Crystal record: W2As2Se (R-3m)

This crystal was built from Te2As2Se (R-3m; itself a constructed crystal) by replacing Te by W.

How was it computed?
VASP relaxed the cell in r2SCAN+D3(BJ), with PBE PAW potentials (As, Se, W_sv), a 450 eV cutoff, Gaussian smearing of 0.1 eV. That geometry also served for RPA@r2SCAN (VASP). A copy was also relaxed with rev-vdW-DF2 (VASP).

Computing times, on virtual CPUs of a shared AMD EPYC server
Method | k-points | One run
r2SCAN+D3(BJ) (VASP) | 10×10×10 | 2.5 min on 2 CPUs
rev-vdW-DF2 (VASP) | 10×10×10 | 2.3 min on 1 CPU
MGGAC (VASP) | 10×10×10 | 2.9 min on 2 CPUs
HSE06+D3(BJ) (VASP) | 6×6×6 | 18 min on 16 CPUs
RPA@r2SCAN (VASP) | n/a | 57 min on 16 CPUs
One run is the wall time to compute the 5-atom cell from scratch, at fixed geometry with those k-points, plus any analysis of its bands, orbitals and charges, which differs between methods. The RPA's time for a cell covers about twenty starts of its program, on the primitive cell and several k-meshes, which count as one run.

The cell's proportions changed by 46% as it relaxed. The RPA's numerical error is about 5 meV per atom in a crystal with a clear gap and 15 in one without, or at times three times that, so it doesn't resolve smaller differences. The density of states is a broadened average over interpolated bands, and can be 20% or more from the value at the Fermi level itself.

What does the calculation predict?
Property | Method and value
Formation energy (eV/atom) | r2SCAN+D3(BJ) gives 0.332, rev-vdW-DF2 gives 0.258, RPA@r2SCAN gives 0.327
Volume per atom (Å³) | r2SCAN+D3(BJ) gives 17.65, rev-vdW-DF2 gives 17.95
Density of states at E_F (states/eV per atom) | r2SCAN+D3(BJ) gives 0.43, rev-vdW-DF2 gives 0.50

It has no band gap in r2SCAN+D3(BJ), and the states at the Fermi level are mainly W d and Se p.

What is known of its stability?
In r2SCAN+D3(BJ) it is unstable against its elements.

Where are the atoms?
The crystal is trigonal (R-3m). Its primitive cell in extended XYZ format, in Å:
5
Lattice="1.5394 2.6663 0 -1.5394 2.6663 0 0 -1.7775 10.7524" pbc="T T T"
As 0 1.778 2.488
As 0 1.778 8.265
Se 0 0 0
W 0 0 6.412
W 0 3.555 4.341